Relaxed point defects in Al2TiO5 (Cmcm)

Each is one defect in a periodic cell, named by the atoms that it adds and removes. Nearby atoms may have rearranged, and its site needn't be the most stable one. Unless it was free, the lattice is the bulk crystal's, which may come from another functional.

One interstitial Sc atom (Al24O60ScTi12, charge +1, atomic moments summing to 1.8 μB), loosely relaxed in r2SCAN:
97
Lattice="3.5921 -9.347 0 8.9803 4.6735 0 3.5921 0 9.6707" pbc="T T T"
Al 5.422 -3.343 0.438
Al 3.6 -8.045 0.544
Al 8.959 -3.374 0.528
Al 1.747 -3.342 0.461
Al 3.624 1.319 0.495
Al 7.182 1.299 0.547
O 5.41 -7.594 0.635
O 7.173 -2.931 0.601
O 10.764 -2.936 0.646
O 8.97 1.745 0.623
O 5.407 1.76 0.604
O 3.588 -3.01 0.657
O 3.599 -0.404 1.036
O 5.231 -5.06 1.145
O 8.975 -5.095 1.12
O 7.164 -0.434 1.123
O 8.997 4.244 1.128
O 10.932 -0.39 1.153
O 7.25 -7.219 2.411
Ti 5.44 -6.558 2.41
Ti 8.996 -6.41 2.41
Sc 3.591 -4.333 2.412
O 5.366 -2.544 2.417
O 8.91 -2.546 2.414
O 12.581 -2.52 2.413
Ti 10.734 -1.891 2.416
Ti 7.151 -1.752 2.412
Ti 3.59 -1.629 2.411
O 10.787 2.139 2.408
O 7.197 2.172 2.412
Ti 8.997 2.927 2.417
O 5.228 -5.063 3.675
O 8.972 -5.095 3.698
O 12.593 -5.103 3.705
O 7.17 -0.431 3.701
O 10.936 -0.391 3.68
O 3.599 -0.405 3.786
O 5.409 -7.597 4.189
O 3.587 -3.01 4.17
O 7.177 -2.925 4.225
O 10.766 -2.937 4.186
O 8.973 1.743 4.203
O 5.405 1.762 4.217
Al 7.216 -8.03 4.324
Al 8.959 -3.372 4.285
Al 12.58 -3.374 4.292
Al 7.181 1.303 4.283
Al 5.426 -3.342 4.372
Al 10.729 1.327 4.383
Al 5.376 -5.987 5.368
Al 8.98 -5.983 5.364
Al 3.588 -1.271 5.424
Al 7.19 -1.297 5.374
Al 10.795 -1.307 5.369
Al 8.98 3.37 5.384
O 7.174 -6.409 5.456
O 10.782 -6.407 5.475
O 5.37 -1.763 5.481
O 12.574 -1.769 5.472
O 8.995 -1.742 5.451
O 10.788 2.909 5.478
O 5.417 -4.271 5.973
O 8.976 -4.253 5.952
O 12.589 -4.251 5.958
O 3.595 0.439 6.007
O 7.18 0.43 5.951
O 10.744 0.405 5.983
O 8.973 -6.836 7.245
Ti 5.387 -2.944 7.248
Ti 8.99 -2.939 7.216
O 7.183 -2.178 7.232
Ti 7.178 1.765 7.22
O 8.984 2.498 7.245
Ti 7.183 -7.591 7.268
O 5.386 -6.852 7.257
Ti 12.58 -2.946 7.254
O 3.597 -2.185 7.252
O 10.782 -2.187 7.256
Ti 10.769 1.733 7.28
O 5.349 -4.268 8.528
O 9.001 -4.264 8.509
O 12.576 -4.257 8.531
O 7.187 0.447 8.488
O 10.783 0.414 8.543
O 7.199 -8.918 8.553
O 7.182 -6.435 9.036
O 10.77 -6.405 9.035
O 5.401 -1.764 9.019
O 8.962 -1.76 9.01
O 10.783 2.93 9.011
Al 8.971 -5.978 9.122
Al 12.576 -5.982 9.127
O 12.582 -1.746 9.053
Al 7.186 -1.263 9.066
Al 10.781 -1.312 9.121
Al 14.376 -1.313 9.135
Al 12.568 3.376 9.121

One interstitial Sc atom (Al48O120ScTi24, charge +3), loosely relaxed in r2SCAN:
193
Lattice="0 9.347 9.6707 0 9.347 -9.6707 -10.7763 9.347 0" pbc="T T T"
O -1.749 11.097 -9.053
O -7.183 15.541 -8.797
O -10.766 18.27 -8.553
O -5.468 13.577 -8.486
Ti -0.019 7.634 -7.254
O -3.489 11.481 -7.25
Ti -5.235 12.077 -7.253
Ti -1.716 12.303 -7.253
Sc -7.185 14.102 -7.254
O -8.991 16.243 -7.257
O -5.378 16.247 -7.251
Ti -7.184 17.073 -7.253
O -10.74 20.878 -7.254
O -3.567 8.927 -5.964
O -8.898 13.575 -6.02
O -5.471 13.577 -6.022
O -1.765 13.599 -5.963
O -10.765 18.27 -5.954
O -7.186 18.256 -5.898
O -7.185 15.541 -5.71
O -0.015 6.414 -5.466
O -5.359 11.071 -5.546
O -1.747 11.097 -5.452
O -3.577 15.763 -5.466
O -8.963 20.457 -5.464
Al -10.742 19.995 -5.359
Al -3.518 10.631 -5.343
Al -9.029 15.349 -5.341
Al -5.339 15.351 -5.343
Al -3.593 8.028 -4.296
Al 0.001 8.026 -4.285
O -7.185 12.255 -4.268
Al -8.992 12.715 -4.286
Al -5.377 12.715 -4.289
Al -1.777 12.704 -4.291
Al -3.593 17.373 -4.284
Al -8.975 22.068 -4.295
O -1.801 7.592 -4.177
O -3.589 12.259 -4.236
O -8.924 16.909 -4.242
O -5.446 16.91 -4.242
Al -7.185 17.474 -4.158
O -10.753 21.615 -4.167
O -3.584 9.755 -3.702
O -8.979 14.433 -3.73
O -5.391 14.434 -3.732
O -1.786 14.431 -3.705
O -10.72 19.101 -3.696
O -7.186 19.17 -3.673
Ti -7.185 11.126 -2.452
O -8.976 11.859 -2.477
O -5.394 11.858 -2.478
Ti -1.797 6.395 -2.418
O -3.614 7.147 -2.387
Ti -3.599 11.074 -2.418
O -1.797 11.816 -2.419
Ti -8.978 15.743 -2.401
Ti -5.392 15.743 -2.401
Ti -1.797 15.743 -2.418
O -10.755 16.493 -2.449
O -7.186 16.537 -2.423
O -3.615 16.495 -2.448
Ti -10.772 20.422 -2.421
Ti -7.185 20.472 -2.382
O -8.976 21.205 -2.359
O -7.185 9.823 -1.162
O -1.786 5.084 -1.131
O -3.65 9.754 -1.142
O -0.009 9.756 -1.137
O -8.965 14.443 -1.135
O -5.405 14.443 -1.136
O -1.807 14.431 -1.132
O -7.186 19.129 -1.116
O -3.585 19.102 -1.135
O -8.979 23.781 -1.105
O -1.791 7.592 -0.66
Al -7.184 8.127 -0.677
O -10.755 12.268 -0.668
O -7.185 12.288 -0.675
O -3.616 12.267 -0.67
O -8.978 16.947 -0.652
O -5.391 16.948 -0.651
O -1.801 16.94 -0.659
O -5.445 7.563 -0.595
Al -3.592 8.026 -0.553
O -0.005 12.259 -0.601
Al 0 17.373 -0.552
O -7.185 21.603 -0.568
Al -1.778 3.358 -0.543
Al -8.975 12.72 -0.541
Al -5.395 12.721 -0.541
Al -1.817 12.704 -0.545
Al -10.775 17.376 -0.542
Al -7.184 17.398 -0.528
Al -3.593 17.375 -0.541
Al -8.992 22.061 -0.549
Al -5.377 22.061 -0.548
Al -5.338 6.003 0.506
Al -1.78 5.981 0.535
Al -10.743 10.649 0.522
Al -3.627 10.648 0.521
Al -0.076 10.631 0.505
Al -7.185 10.683 0.517
Al -1.811 15.326 0.534
Al -7.185 20.008 0.533
Al -3.518 19.976 0.506
Al -9.029 24.698 0.506
O -3.577 6.416 0.63
O -8.963 11.109 0.627
O -5.407 11.109 0.627
O -1.846 11.097 0.616
Al -8.976 15.343 0.553
Al -5.391 15.342 0.552
O -10.769 15.775 0.634
O -7.183 15.796 0.645
O -3.598 15.775 0.635
O -0.016 15.762 0.629
O -9.014 20.418 0.709
O -5.356 20.417 0.71
O -1.767 4.252 1.128
O -7.184 8.909 1.062
O -3.603 8.923 1.117
O -0.024 8.926 1.124
O -8.966 13.61 1.125
O -5.4 13.609 1.125
O -1.827 13.597 1.128
O -7.183 18.301 1.14
O -3.567 18.274 1.127
O -8.899 22.924 1.185
O -1.791 6.86 2.416
Ti -3.572 7.636 2.417
Ti -0.002 7.62 2.417
O -7.185 11.518 2.417
O -3.631 11.53 2.419
O -0.105 11.48 2.418
Ti -8.962 12.307 2.417
Ti -5.408 12.306 2.417
Ti -1.878 12.302 2.418
O -8.978 16.215 2.417
O -5.388 16.215 2.418
O -1.8 16.204 2.418
Ti -7.183 16.969 2.418
Ti -3.587 16.967 2.418
O -7.185 21.05 2.413
Ti -9.135 21.423 2.417
O -3.601 8.923 3.717
O -0.025 8.926 3.711
O -8.966 13.61 3.71
O -5.401 13.609 3.71
O -1.826 13.597 3.707
O -7.183 18.299 3.697
O -9.011 20.416 4.123
O -5.407 11.108 4.208
O -1.846 11.097 4.22
O -10.77 15.775 4.2
O -7.184 15.795 4.191
O -3.598 15.775 4.2
Al -1.781 5.98 4.3
Al -3.627 10.648 4.313
Al -0.075 10.631 4.33
Al -7.185 10.683 4.319
Al -8.977 15.343 4.282
Al -5.391 15.342 4.282
Al -1.811 15.326 4.3
Al -7.185 20.004 4.305
Al 0.001 8.029 5.377
O -0.003 12.258 5.433
Al -5.395 12.72 5.376
Al -1.816 12.703 5.38
Al -7.184 17.396 5.365
O -1.791 7.593 5.496
O -7.185 12.288 5.51
O -3.616 12.268 5.506
O -8.979 16.947 5.485
O -5.39 16.947 5.486
O -3.651 9.755 5.976
O -0.007 9.756 5.971
O -8.966 14.443 5.97
O -5.405 14.442 5.97
O -1.806 14.43 5.967
O -7.186 19.128 5.952
Ti -8.978 15.742 7.236
Ti -5.391 15.743 7.236
Ti -3.599 11.075 7.252
O -1.797 11.817 7.252
O -5.395 11.859 7.313
O -10.755 16.493 7.284
O -7.184 16.536 7.257
Ti -10.772 20.422 7.255
O -10.721 19.101 8.53
O -5.389 14.433 8.565
O -3.589 12.259 9.071
O -8.922 16.91 9.076

One interstitial Sc atom (Al48O120ScTi24, charge +2, atomic moments summing to 0.9 μB), relaxed in r2SCAN:
193
Lattice="0 9.347 9.6707 0 9.347 -9.6707 -10.7763 9.347 0" pbc="T T T"
O -1.762 11.098 -9.043
O -7.181 15.65 -8.953
O -5.528 13.607 -8.506
O -10.752 18.264 -8.547
O -3.524 11.508 -7.252
Ti -5.32 12.114 -7.253
Ti -1.742 12.298 -7.253
Sc -7.185 14.286 -7.252
O -8.958 16.18 -7.256
Ti -10.769 16.961 -7.253
Ti -7.182 17.07 -7.253
O -10.746 20.871 -7.253
O -5.405 16.182 -7.25
O -3.58 8.933 -5.96
O -8.836 13.608 -5.998
O -5.529 13.608 -6
O -1.771 13.602 -5.963
O -10.751 18.263 -5.958
O -7.182 18.282 -5.898
O -7.183 15.652 -5.551
O -0.009 6.412 -5.469
O -5.364 11.097 -5.511
O -1.762 11.097 -5.463
O -3.578 15.759 -5.469
O -8.966 20.45 -5.463
Al -3.539 10.649 -5.357
Al -10.751 19.998 -5.37
Al -9.029 15.348 -5.297
Al -5.335 15.349 -5.3
Al -3.586 8.036 -4.294
Al -0.001 8.036 -4.283
Al -8.977 12.709 -4.282
Al -5.386 12.709 -4.282
Al -1.779 12.709 -4.294
Al -3.584 17.382 -4.283
Al -8.974 22.057 -4.296
O -1.793 7.595 -4.187
O -7.182 12.25 -4.225
O -3.588 12.27 -4.227
O -8.956 16.92 -4.205
O -5.407 16.921 -4.206
Al -7.182 17.423 -4.226
O -10.76 21.615 -4.177
O -3.585 9.765 -3.703
O -9.005 14.427 -3.699
O -5.36 14.427 -3.701
O -1.784 14.436 -3.705
O -10.749 19.109 -3.7
O -7.183 19.131 -3.668
Ti -1.792 6.397 -2.417
O -3.596 7.154 -2.408
Ti -7.182 11.096 -2.44
Ti -3.591 11.078 -2.414
O -8.977 11.842 -2.448
O -5.387 11.842 -2.448
O -1.794 11.828 -2.418
Ti -8.981 15.746 -2.387
Ti -5.382 15.746 -2.389
Ti -1.792 15.745 -2.418
O -10.766 16.503 -2.424
O -7.181 16.51 -2.421
O -3.596 16.502 -2.427
Ti -10.773 20.424 -2.419
Ti -7.183 20.442 -2.395
O -8.978 21.188 -2.385
O -7.182 9.785 -1.167
O -1.785 5.089 -1.129
O -3.615 9.76 -1.134
O -0.003 9.764 -1.13
O -8.97 14.438 -1.122
O -5.393 14.439 -1.123
O -1.801 14.436 -1.13
O -7.182 19.115 -1.112
O -3.584 19.112 -1.133
O -9.005 23.774 -1.134
O -10.761 12.268 -0.657
O -7.181 12.276 -0.665
O -3.602 12.268 -0.658
O -5.408 7.573 -0.63
O -1.792 7.595 -0.645
Al -3.585 8.034 -0.552
Al -7.182 8.077 -0.611
O -8.977 16.942 -0.645
O -5.385 16.943 -0.648
O -1.794 16.943 -0.648
Al -0.001 17.383 -0.551
O -10.775 21.617 -0.606
O -7.183 21.597 -0.607
Al -8.978 22.056 -0.551
Al -5.387 22.056 -0.553
Al -1.779 3.362 -0.541
Al -8.975 12.71 -0.538
Al -5.388 12.711 -0.539
Al -1.806 12.709 -0.54
Al -10.775 17.382 -0.539
Al -7.181 17.383 -0.532
Al -3.587 17.383 -0.541
Al -5.336 6 0.463
Al -1.78 5.984 0.539
Al -3.611 10.65 0.535
Al -0.048 10.647 0.525
Al -10.752 10.652 0.535
Al -7.18 10.674 0.511
Al -1.807 15.331 0.537
Al -7.181 19.988 0.542
Al -3.539 19.996 0.521
Al -9.029 24.696 0.465
O -3.579 6.411 0.634
O -8.966 11.103 0.628
O -5.394 11.104 0.627
O -1.825 11.097 0.628
Al -8.975 15.333 0.557
Al -5.384 15.334 0.555
O -10.769 15.777 0.642
O -7.18 15.777 0.643
O -3.592 15.779 0.64
O -0.01 15.76 0.634
O -9 20.441 0.679
O -5.363 20.444 0.677
O -1.771 4.256 1.128
O -7.18 8.934 1.061
O -3.611 8.915 1.123
O -0.006 8.931 1.127
O -8.969 13.603 1.129
O -5.389 13.604 1.129
O -1.815 13.603 1.128
O -7.179 18.274 1.134
O -3.58 18.28 1.125
O -8.837 22.955 1.164
O -1.799 6.87 2.417
Ti -3.593 7.613 2.418
Ti -0.001 7.622 2.418
O -7.178 11.526 2.418
O -3.615 11.521 2.418
O -0.064 11.507 2.42
Ti -8.96 12.295 2.418
Ti -5.397 12.296 2.418
Ti -1.844 12.297 2.418
O -8.978 16.21 2.418
O -5.383 16.211 2.418
O -1.787 16.217 2.418
Ti -7.179 16.955 2.418
Ti -3.583 16.973 2.418
O -7.179 20.832 2.418
Ti -9.041 21.458 2.419
O -3.609 8.916 3.713
O -0.007 8.931 3.708
O -8.969 13.603 3.707
O -5.389 13.604 3.706
O -1.814 13.603 3.708
O -7.179 18.274 3.703
O -5.395 11.104 4.21
O -1.826 11.098 4.209
O -10.769 15.777 4.194
O -7.18 15.777 4.193
O -3.592 15.779 4.196
O -8.999 20.442 4.158
Al -1.78 5.983 4.298
Al -0.048 10.649 4.31
Al -7.18 10.674 4.324
Al -3.611 10.651 4.301
Al -8.976 15.333 4.28
Al -5.384 15.334 4.28
Al -1.807 15.331 4.298
Al -7.181 19.987 4.295
Al -5.388 12.711 5.375
Al -1.806 12.709 5.376
Al -10.775 17.383 5.374
Al -7.181 17.383 5.369
O -10.774 21.617 5.443
O -1.791 7.595 5.482
O -7.181 12.275 5.501
O -3.602 12.27 5.494
O -8.977 16.942 5.481
O -5.384 16.943 5.484
O -7.181 19.115 5.949
O -3.614 9.76 5.97
O -0.002 9.765 5.966
O -8.971 14.438 5.959
O -5.394 14.439 5.958
O -1.801 14.436 5.966
Ti -3.591 11.078 7.25
Ti -8.982 15.746 7.224
Ti -5.382 15.746 7.224
O -5.387 11.842 7.285
O -1.793 11.828 7.254
O -10.765 16.503 7.261
O -7.182 16.51 7.256
Ti -10.773 20.424 7.255
O -5.361 14.426 8.536
O -10.748 19.108 8.536
O -8.955 16.92 9.042
O -3.588 12.27 9.063

One interstitial Sc atom (Al24O60ScTi12, charge +3), loosely relaxed in HSE06:
97
Lattice="3.5921 -9.347 0 8.9803 4.6735 0 3.5921 0 9.6707" pbc="T T T"
Al 3.599 -8.043 0.515
Al 5.41 -3.35 0.482
Al 8.93 -3.398 0.508
Al 1.747 -3.348 0.506
Al 3.645 1.307 0.469
Al 7.19 1.302 0.522
O 7.159 -2.926 0.612
O 5.41 1.754 0.617
O 8.974 1.758 0.633
O 5.419 -7.607 0.694
O 10.757 -2.947 0.707
O 3.584 -3.145 0.869
O 8.971 -5.106 1.123
O 3.598 -0.447 1.051
O 7.17 -0.426 1.113
O 8.987 4.268 1.128
O 5.295 -5.115 1.183
O 10.864 -0.449 1.186
O 7.265 -7.227 2.416
O 3.599 -6.98 2.403
Ti 5.532 -6.606 2.411
Ti 9.034 -6.389 2.413
Sc 3.588 -4.578 2.414
O 8.896 -2.529 2.412
O 5.374 -2.425 2.412
Ti 10.638 -1.946 2.417
Ti 7.135 -1.693 2.411
Ti 3.577 -1.607 2.411
O 7.199 2.209 2.418
O 10.767 2.246 2.409
Ti 8.979 2.976 2.418
O 5.287 -5.119 3.641
O 10.871 -0.454 3.643
O 8.965 -5.102 3.702
O 12.588 -5.08 3.704
O 7.182 -0.422 3.703
O 3.604 -0.445 3.769
O 3.585 -3.143 3.956
O 5.409 -7.613 4.127
O 10.758 -2.954 4.12
O 7.164 -2.922 4.212
O 5.406 1.758 4.21
O 8.979 1.759 4.197
Al 7.232 -8.04 4.341
Al 5.415 -3.353 4.334
Al 8.931 -3.394 4.318
Al 12.576 -3.378 4.331
Al 7.19 1.308 4.294
Al 10.732 1.318 4.337
Al 5.374 -5.992 5.377
Al 8.976 -5.994 5.366
O 5.325 -1.796 5.45
O 12.566 -1.797 5.45
Al 7.177 -1.31 5.37
Al 10.781 -1.312 5.384
Al 9 3.356 5.376
O 7.163 -6.427 5.461
O 10.782 -6.414 5.486
O 8.997 -1.774 5.456
Al 3.591 -1.233 5.505
O 10.84 2.876 5.45
O 10.78 0.403 5.944
O 5.372 -4.275 5.953
O 8.969 -4.27 5.973
O 12.608 -4.267 5.97
O 7.164 0.421 5.96
O 3.586 0.46 5.999
Ti 8.977 -2.971 7.23
O 7.165 -2.191 7.209
Ti 7.183 1.77 7.195
O 9.002 2.463 7.222
Ti 7.181 -7.589 7.278
O 5.379 -6.862 7.259
O 8.964 -6.845 7.259
Ti 5.383 -2.987 7.251
Ti 12.573 -2.974 7.264
O 3.613 -2.2 7.272
O 10.767 -2.222 7.266
Ti 10.776 1.698 7.269
O 7.212 -8.924 8.538
O 8.959 -4.264 8.547
O 12.579 -4.271 8.528
O 10.771 0.393 8.521
O 7.182 0.468 8.491
O 5.379 -4.271 8.556
O 10.773 -6.423 9.023
O 5.443 -1.796 9.048
O 8.909 -1.792 9.031
Al 7.176 -1.222 8.981
O 10.787 2.908 8.998
O 7.178 -6.453 9.067
Al 8.981 -5.982 9.111
Al 12.586 -5.998 9.121
O 12.579 -1.777 9.052
Al 10.765 -1.331 9.121
Al 14.36 -1.317 9.129
Al 12.578 3.365 9.129

One interstitial Sc atom (Al24O60ScTi12, charge +2, atomic moments summing to 0.9 μB), loosely relaxed in HSE06:
97
Lattice="3.5921 -9.347 0 8.9803 4.6735 0 3.5921 0 9.6707" pbc="T T T"
Al 5.426 -3.338 0.446
Al 3.602 -8.048 0.548
Al 8.952 -3.376 0.506
Al 1.743 -3.336 0.468
Al 3.633 1.306 0.468
Al 7.18 1.303 0.531
O 7.179 -2.924 0.611
O 5.404 1.773 0.619
O 8.966 1.75 0.624
O 5.411 -7.575 0.684
O 3.589 -3.05 0.7
O 10.763 -2.924 0.702
O 3.599 -0.4 1.016
O 8.982 -5.086 1.121
O 7.158 -0.43 1.122
O 9.001 4.245 1.136
O 5.239 -5.081 1.172
O 10.921 -0.421 1.176
O 7.235 -7.142 2.411
Ti 5.482 -6.557 2.409
Ti 9.022 -6.375 2.41
Sc 3.588 -4.328 2.413
O 5.385 -2.524 2.419
O 8.93 -2.481 2.418
O 12.579 -2.453 2.411
Ti 10.702 -1.892 2.416
Ti 7.13 -1.717 2.412
Ti 3.582 -1.627 2.411
O 10.768 2.135 2.405
O 7.198 2.207 2.413
Ti 8.999 2.937 2.418
O 5.237 -5.085 3.652
O 8.98 -5.082 3.695
O 12.598 -5.1 3.7
O 7.166 -0.428 3.695
O 10.927 -0.422 3.657
O 3.602 -0.401 3.807
O 5.409 -7.581 4.139
O 3.588 -3.047 4.128
O 10.767 -2.924 4.133
O 7.183 -2.919 4.215
O 8.969 1.749 4.2
O 5.399 1.776 4.2
Al 7.224 -8.043 4.348
Al 8.952 -3.372 4.31
Al 12.584 -3.379 4.294
Al 7.177 1.309 4.287
Al 5.43 -3.336 4.368
Al 10.724 1.329 4.377
Al 5.375 -5.983 5.375
Al 8.976 -5.983 5.362
Al 3.588 -1.259 5.43
Al 7.189 -1.298 5.376
Al 10.798 -1.304 5.384
Al 8.981 3.364 5.377
O 7.167 -6.421 5.458
O 10.777 -6.409 5.481
O 5.364 -1.776 5.482
O 9.004 -1.755 5.456
O 12.575 -1.785 5.46
O 10.797 2.893 5.479
O 7.172 0.431 5.944
O 5.408 -4.271 5.964
O 8.978 -4.255 5.963
O 12.592 -4.253 5.953
O 3.587 0.442 6.032
O 10.753 0.404 5.967
Ti 5.386 -2.956 7.248
Ti 8.987 -2.953 7.226
O 7.183 -2.199 7.224
Ti 7.176 1.76 7.206
O 8.984 2.475 7.241
Ti 7.182 -7.603 7.28
O 5.383 -6.867 7.261
O 8.964 -6.849 7.254
Ti 12.582 -2.966 7.251
O 3.6 -2.207 7.254
O 10.786 -2.213 7.256
Ti 10.771 1.721 7.276
O 5.358 -4.266 8.539
O 8.996 -4.263 8.526
O 12.582 -4.26 8.526
O 10.778 0.41 8.533
O 7.177 0.453 8.465
O 7.199 -8.914 8.567
O 10.765 -6.416 9.032
O 5.41 -1.778 9.015
O 8.955 -1.775 9.007
O 10.782 2.921 8.997
O 7.179 -6.446 9.054
Al 8.97 -5.977 9.112
Al 12.576 -5.989 9.123
O 12.589 -1.76 9.054
Al 10.782 -1.314 9.12
Al 14.376 -1.307 9.124
Al 7.184 -1.245 9.057
Al 12.569 3.372 9.127

One interstitial Sc atom (Al24O60ScTi12, charge +1, atomic moments summing to 1.8 μB), loosely relaxed in HSE06:
97
Lattice="3.5921 -9.347 0 8.9803 4.6735 0 3.5921 0 9.6707" pbc="T T T"
Al 5.421 -3.338 0.436
Al 8.96 -3.37 0.537
Al 1.747 -3.338 0.454
Al 3.628 1.312 0.472
Al 7.182 1.294 0.544
Al 3.591 -8.04 0.55
O 7.168 -2.929 0.588
O 10.765 -2.938 0.647
O 5.404 1.765 0.617
O 8.967 1.753 0.627
O 5.414 -7.569 0.661
O 3.595 -3.004 0.674
O 3.598 -0.393 1.015
O 8.977 -5.102 1.121
O 7.169 -0.442 1.127
O 10.963 -0.359 1.147
O 9.004 4.245 1.136
O 5.227 -5.079 1.166
O 3.651 -7.16 2.413
O 7.225 -7.16 2.411
Ti 5.449 -6.558 2.41
Ti 9.009 -6.388 2.411
Sc 3.573 -4.313 2.41
O 8.86 -2.587 2.415
O 5.383 -2.544 2.419
Ti 10.694 -1.873 2.418
Ti 7.154 -1.757 2.411
Ti 3.593 -1.618 2.41
O 7.196 2.201 2.413
O 10.777 2.164 2.404
Ti 9.003 2.94 2.419
O 5.224 -5.084 3.653
O 8.975 -5.099 3.697
O 12.601 -5.1 3.703
O 7.176 -0.438 3.692
O 10.966 -0.361 3.685
O 3.6 -0.393 3.804
O 3.593 -3.004 4.149
O 5.412 -7.575 4.165
O 7.173 -2.923 4.239
O 10.768 -2.939 4.19
O 8.971 1.75 4.198
O 5.401 1.767 4.203
Al 7.22 -8.037 4.347
Al 8.96 -3.368 4.28
Al 12.571 -3.37 4.297
Al 7.181 1.299 4.279
Al 5.425 -3.337 4.367
Al 10.73 1.329 4.389
Al 5.375 -5.989 5.378
Al 8.979 -5.983 5.364
Al 3.587 -1.267 5.419
Al 7.189 -1.301 5.369
Al 10.8 -1.308 5.352
Al 8.98 3.37 5.379
O 7.172 -6.417 5.462
O 10.78 -6.408 5.479
O 5.367 -1.767 5.491
O 12.579 -1.779 5.479
O 8.997 -1.742 5.461
O 10.789 2.898 5.484
O 7.174 0.431 5.94
O 5.405 -4.271 5.96
O 8.969 -4.253 5.954
O 12.601 -4.253 5.961
O 3.588 0.438 6.032
O 10.743 0.402 5.991
O 8.971 -6.856 7.244
Ti 5.385 -2.956 7.244
Ti 8.991 -2.948 7.213
O 3.594 -2.211 7.25
O 7.181 -2.204 7.232
Ti 7.177 1.755 7.208
O 8.983 2.474 7.246
Ti 7.181 -7.603 7.279
O 5.387 -6.877 7.259
Ti 12.582 -2.96 7.261
O 10.785 -2.217 7.257
Ti 10.77 1.719 7.281
O 5.347 -4.269 8.517
O 8.994 -4.263 8.517
O 12.571 -4.256 8.535
O 7.179 0.448 8.462
O 10.779 0.413 8.545
O 7.209 -8.916 8.565
O 7.186 -6.441 9.035
O 10.768 -6.413 9.028
O 5.401 -1.773 9.008
O 8.96 -1.765 8.995
O 12.585 -1.749 9.049
O 10.782 2.925 9.001
Al 8.97 -5.977 9.112
Al 12.577 -5.985 9.124
Al 7.185 -1.259 9.067
Al 10.782 -1.318 9.123
Al 12.567 3.375 9.128
Al 14.38 -1.311 9.158
